Relaxed structures from a DFT study of F on O's site next to In on Sn's site in SnO2 (P42/mnm)

They can include metastable forms, forms that only their symmetry keeps from distorting, and reference structures, such as a clean host or a free molecule. Many lattices were held, and may come from another functional. Learned potentials proposed many of the starting structures, and made any amorphous part.

A supercell with the defect (1 F, 1 In, 79 O and 39 Sn atoms), relaxed in r2SCAN:
120
Lattice="9.5191 -4.7596 -6.4013 -4.7596 -9.5191 6.4013 -9.5191 4.7596 -6.4013" pbc="T T T"
O 0.938 -0.896 -11.232
O 1.467 -3.28 -9.612
O -1.452 -1.447 -9.621
O -3.305 1.448 -9.613
O -3.838 -5.713 -7.996
O -0.914 -3.822 -8.016
O 3.836 -3.833 -8.002
Sn -2.367 -2.367 -8.004
Sn 2.386 -2.372 -7.999
O -3.83 -0.924 -8.006
O 0.913 -0.942 -7.996
O -5.681 0.922 -8.002
F -3.34 -8.1 -6.497
O -1.45 -6.207 -6.475
O 3.299 -6.214 -6.4
Sn 0.001 -4.757 -6.409
Sn 4.753 -4.765 -6.401
Sn -4.764 -4.749 -6.396
O -3.301 -3.298 -6.411
O 1.458 -3.304 -6.4
O 6.219 -3.32 -6.4
O -6.201 -1.463 -6.402
O -1.451 -1.457 -6.394
Sn -4.758 -0.008 -6.401
Sn -0.001 -0.004 -6.4
O -3.307 1.446 -6.401
O -8.065 1.474 -6.395
O -5.661 -8.584 -4.829
O -0.909 -8.634 -4.817
O 3.827 -8.601 -4.797
Sn 7.106 -7.169 -4.788
Sn -7.14 -7.136 -4.807
Sn 2.373 -7.14 -4.801
O -3.883 -5.677 -4.818
O 0.912 -5.688 -4.802
O 5.673 -5.696 -4.8
O -5.706 -3.825 -4.799
O -0.929 -3.847 -4.802
O 3.835 -3.833 -4.801
Sn -7.144 -2.374 -4.802
Sn -2.378 -2.385 -4.802
Sn 2.385 -2.375 -4.802
O -8.576 -0.902 -4.809
O -3.831 -0.927 -4.799
O 0.93 -0.919 -4.792
O -5.678 0.927 -4.803
Sn -7.12 2.395 -4.808
In -2.299 -7.058 -4.738
O -10.943 -1.419 -3.269
O -1.451 -10.974 -3.199
Sn -4.741 -9.501 -3.199
Sn -0.002 -9.513 -3.207
Sn 4.75 -9.533 -3.198
O -3.313 -8.072 -3.15
O 1.457 -8.06 -3.195
O 6.21 -8.08 -3.183
O -6.229 -6.225 -3.199
O 3.305 -6.216 -3.204
Sn -9.523 -4.757 -3.202
Sn -4.77 -4.776 -3.211
Sn 4.757 -4.762 -3.203
Sn 0.013 -4.745 -3.185
O -8.082 -3.293 -3.201
O -3.314 -3.316 -3.214
O 1.459 -3.292 -3.201
O -1.457 -1.457 -3.192
O -6.219 -1.449 -3.203
Sn -9.49 0.033 -3.214
Sn -4.762 -0.003 -3.201
O -3.297 1.439 -3.193
O -1.406 -6.164 -3.077
Sn -11.817 -2.298 -1.677
Sn 2.372 -11.9 -1.598
O 0.922 -10.449 -1.605
O -5.704 -8.612 -1.595
O -0.923 -8.603 -1.594
O 3.834 -8.602 -1.602
Sn -7.149 -7.151 -1.602
Sn -2.385 -7.141 -1.594
Sn 2.382 -7.135 -1.599
O -8.598 -5.683 -1.604
O -3.851 -5.684 -1.596
O 0.969 -5.647 -1.584
O -10.467 -3.834 -1.596
O -5.694 -3.837 -1.611
O -0.903 -3.795 -1.585
Sn -7.138 -2.376 -1.605
Sn -2.413 -2.412 -1.612
Sn 2.387 -2.383 -1.597
O -8.586 -0.911 -1.614
O -3.846 -0.936 -1.601
O 0.924 -0.917 -1.58
O -1.451 -10.973 0.003
O 3.294 -10.97 -0.007
Sn 0.004 -9.516 -0.004
O -3.312 -8.068 0.005
O 1.451 -8.056 -0.002
O -10.96 -6.216 -0.011
O -6.224 -6.226 -0.002
O -1.453 -6.209 0.005
Sn -9.504 -4.762 0.006
Sn -4.78 -4.77 -0.004
Sn 0.001 -4.753 -0.001
O -8.059 -3.302 -0.008
O -3.326 -3.324 0.002
O -1.52 -1.493 0.002
Sn -0.096 -0.096 -0.002
O 0.92 -10.444 1.599
O -5.677 -8.596 1.609
O -0.93 -8.596 1.599
Sn -7.141 -7.152 1.603
Sn -2.384 -7.141 1.579
O -8.577 -5.7 1.606
O -3.844 -5.69 1.601
O -0.919 -3.817 1.595
O -1.458 -10.969 3.205
Sn -4.753 -9.516 3.208
O -3.288 -8.049 3.213
O -6.209 -6.234 3.206
O -5.677 -8.599 4.821
